Relaxed crystal structures

Ni3Si (Pm-3m), relaxed in BEEF-vdW:
{"group": "Pm-3m", "cell": {"a": 3.522}, "sites": [["Ni", "3c", 0, 0.5, 0.5], ["Si", "1a", 0, 0, 0]]}
